Relaxed structures: P-3m1 Ni2In3(01-11) on P63/mmc InSe(0001)

4 cells of Ni2In3(01-11) on 8 of InSe(0001), with [1-213] along [1-100]; the film is strained by +4.0% and −5.0% in the plane and +0.8% along its normal. The learned potential PET-MAD placed the film on the substrate, for up to three pairs of terminations. DFT then relaxed up to 6 Å on each side of the interface, with the rest of the substrate held and the rest of the film rigid, and the same atoms of each slab alone.

The interface (96 In, 32 Ni and 48 Se atoms), relaxed in r2SCAN+rVV10:
176
Lattice="0 6.9726 0 -16.1025 0 0 0 0 50.4" pbc="T T F"
Se -16.096 2.33 7.324
Se -12.07 2.33 7.324
Se -8.045 2.33 7.324
Se -4.019 2.33 7.324
Se -14.083 5.816 7.324
Se -10.058 5.816 7.324
Se -6.032 5.816 7.324
Se -2.006 5.816 7.324
In -14.084 1.17 8.593
In -10.058 1.17 8.593
In -6.033 1.17 8.593
In -2.007 1.17 8.593
In -16.097 4.656 8.593
In -12.071 4.656 8.593
In -8.045 4.656 8.593
In -4.02 4.656 8.593
In -14.09 1.162 11.391
In -10.064 1.162 11.391
In -6.038 1.162 11.391
In -2.013 1.162 11.391
In -12.077 4.648 11.391
In -8.051 4.648 11.391
In -4.026 4.648 11.391
In 0 4.648 11.391
Se -12.077 2.324 12.659
Se -8.051 2.324 12.659
Se -4.026 2.324 12.659
Se 0 2.324 12.659
Se -14.09 5.81 12.659
Se -10.064 5.81 12.659
Se -6.038 5.81 12.659
Se -2.013 5.81 12.659
Se -14.09 1.162 15.788
Se -10.064 1.162 15.788
Se -6.038 1.162 15.788
Se -2.013 1.162 15.788
Se -12.077 4.648 15.788
Se -8.051 4.648 15.788
Se -4.026 4.648 15.788
Se 0 4.648 15.788
In -12.077 2.324 17.055
In -8.051 2.324 17.055
In -4.026 2.324 17.055
In 0 2.324 17.055
In -14.09 5.81 17.055
In -10.064 5.81 17.055
In -6.038 5.81 17.055
In -2.013 5.81 17.055
In -12.077 2.324 19.847
In -8.051 2.324 19.847
In -4.026 2.324 19.847
In 0 2.324 19.847
In -14.09 5.81 19.847
In -10.064 5.81 19.847
In -6.038 5.81 19.847
In -2.013 5.81 19.847
Se -14.09 1.162 21.114
Se -10.064 1.162 21.114
Se -6.038 1.162 21.114
Se -2.013 1.162 21.114
Se -12.077 4.648 21.114
Se -8.051 4.648 21.114
Se -4.026 4.648 21.114
Se 0 4.648 21.114
Se -12.077 2.324 24.243
Se -8.051 2.324 24.243
Se -4.026 2.324 24.243
Se 0 2.324 24.243
Se -14.09 5.81 24.243
Se -10.064 5.81 24.243
Se -6.038 5.81 24.243
Se -2.013 5.81 24.243
In -14.079 1.159 25.49
In -10.057 1.154 25.492
In -6.046 1.151 25.519
In -2.018 1.165 25.485
In -4.036 4.647 25.5
In -16.099 4.654 25.475
In -12.066 4.657 25.531
In -8.061 4.651 25.559
In -16.055 4.652 28.247
In -14.085 1.126 28.273
In -9.952 1.091 28.269
In -6.032 1.068 28.339
In -2.034 1.169 28.26
In -4.104 4.602 28.291
In -11.963 4.898 28.337
In -8.107 4.781 28.417
Se -12.009 2.408 29.365
Se -16.092 2.326 29.517
Se -2.035 5.789 29.514
Se -8.021 2.335 29.588
Se -4.021 2.286 29.595
Se -14.109 5.812 29.637
Se -6.001 5.725 29.823
Se -10.05 5.979 29.95
In -7.564 0.599 32.087
In -11.544 2.181 32.111
Ni -5.92 5.296 32.195
In -3.364 5.795 32.15
In -15.534 3.956 32.254
Ni -9.973 6.679 32.255
Ni -14.02 1.569 32.639
Ni -1.911 3.342 32.622
In -4.438 3.014 32.671
In -8.358 4.614 32.726
In -0.414 1.137 32.785
In -12.466 6.369 32.758
Ni -2.818 1.006 33.539
Ni -10.788 4.35 33.514
Ni -6.794 2.655 33.558
Ni -14.861 6.177 33.588
In -5.323 0.304 33.853
In -9.352 1.976 33.904
In -13.298 3.693 33.949
In -1.27 5.46 33.994
In -6.05 4.66 34.955
In -10.054 6.32 34.974
In -2.024 2.837 35.145
In -14.097 1.086 35.155
Ni -4.549 2.208 35.392
Ni -8.552 3.917 35.423
Ni -12.587 5.657 35.44
Ni -0.516 0.423 35.492
In -3 0.073 36.003
In -6.989 1.843 36.026
In -11.005 3.569 36.029
In -15.049 5.271 36.031
Ni -9.455 1.413 36.596
Ni -13.471 3.161 36.644
Ni -5.456 6.662 36.607
Ni -1.428 4.912 36.654
In -11.939 0.716 36.995
In -16.001 2.476 37.024
In -3.976 4.239 36.98
In -7.964 5.969 36.972
In -4.672 1.647 38.146
In -8.697 3.39 38.146
In -12.723 5.133 38.146
In -0.646 6.876 38.146
Ni -7.189 0.958 38.49
Ni -11.214 2.701 38.49
Ni -15.24 4.444 38.49
Ni -3.163 6.187 38.49
In -9.645 0.579 39.116
In -13.671 2.323 39.116
In -1.594 4.066 39.116
In -5.619 5.809 39.116
Ni -12.114 0.182 39.69
Ni -0.037 1.925 39.69
Ni -4.063 3.668 39.69
Ni -8.089 5.411 39.69
In -2.559 1.27 40.056
In -6.585 3.013 40.056
In -10.611 4.756 40.056
In -14.636 6.499 40.056
In -7.337 0.379 41.209
In -11.363 2.122 41.209
In -15.389 3.865 41.209
In -3.312 5.609 41.209
Ni -13.887 1.453 41.609
Ni -1.81 3.196 41.609
Ni -5.836 4.939 41.609
Ni -9.862 6.682 41.609
In -0.182 1.205 42.431
In -4.208 2.948 42.431
In -8.234 4.691 42.431
In -12.259 6.434 42.431
Ni -2.679 0.747 42.58
Ni -6.705 2.49 42.58
Ni -10.73 4.233 42.58
Ni -14.756 5.976 42.58
In -5.145 0.144 43.089
In -9.17 1.887 43.089
In -13.196 3.63 43.089
In -1.119 5.373 43.089

The strained slab of P-3m1 Ni2In3(01-11) alone (48 In and 32 Ni atoms), relaxed in r2SCAN+rVV10:
80
Lattice="0 6.9726 0 -16.1025 0 0 0 0 25.6" pbc="T T F"
In -7.5 0.463 7.304
In -11.527 2.21 7.305
In -15.552 3.95 7.304
In -3.477 5.696 7.303
Ni -13.993 1.586 7.781
Ni -1.916 3.325 7.782
Ni -5.943 5.072 7.781
Ni -9.968 6.812 7.782
In -0.388 1.14 7.92
In -4.415 2.885 7.919
In -8.441 4.626 7.919
In -12.466 6.372 7.919
Ni -2.78 0.918 8.75
Ni -6.805 2.66 8.751
Ni -10.832 4.404 8.75
Ni -14.857 6.145 8.751
In -5.309 0.226 9.146
In -9.334 1.967 9.145
In -13.361 3.712 9.146
In -1.284 5.454 9.144
In -14.105 1.088 10.308
In -2.029 2.831 10.309
In -6.054 4.575 10.307
In -10.08 6.317 10.309
Ni -0.533 0.408 10.663
Ni -4.559 2.153 10.663
Ni -8.585 3.896 10.662
Ni -12.61 5.64 10.662
In -2.993 0.045 11.237
In -7.019 1.789 11.238
In -11.045 3.531 11.237
In -15.07 5.274 11.238
Ni -9.479 1.404 11.878
Ni -13.504 3.147 11.878
Ni -1.427 4.891 11.877
Ni -5.453 6.634 11.878
In -11.997 0.712 12.226
In -16.022 2.455 12.226
In -3.946 4.199 12.226
In -7.971 5.941 12.226
In -4.698 1.625 13.379
In -8.724 3.368 13.379
In -12.75 5.112 13.379
In -0.673 6.855 13.379
Ni -7.215 0.936 13.723
Ni -11.241 2.68 13.723
Ni -15.266 4.423 13.723
Ni -3.189 6.166 13.723
In -9.672 0.558 14.349
In -13.697 2.301 14.349
In -1.62 4.044 14.349
In -5.646 5.787 14.349
Ni -12.141 0.161 14.922
Ni -0.064 1.904 14.922
Ni -4.09 3.647 14.922
Ni -8.115 5.39 14.922
In -2.586 1.248 15.288
In -6.612 2.992 15.288
In -10.637 4.735 15.288
In -14.663 6.478 15.288
In -7.364 0.358 16.442
In -11.389 2.101 16.442
In -15.415 3.844 16.442
In -3.338 5.587 16.442
Ni -13.914 1.432 16.841
Ni -1.837 3.175 16.841
Ni -5.862 4.918 16.841
Ni -9.888 6.661 16.841
In -0.209 1.183 17.663
In -4.235 2.927 17.663
In -8.26 4.67 17.663
In -12.286 6.413 17.663
Ni -2.706 0.725 17.812
Ni -6.731 2.468 17.812
Ni -10.757 4.212 17.812
Ni -14.783 5.955 17.812
In -5.171 0.122 18.322
In -9.197 1.865 18.322
In -13.223 3.609 18.322
In -1.146 5.352 18.322
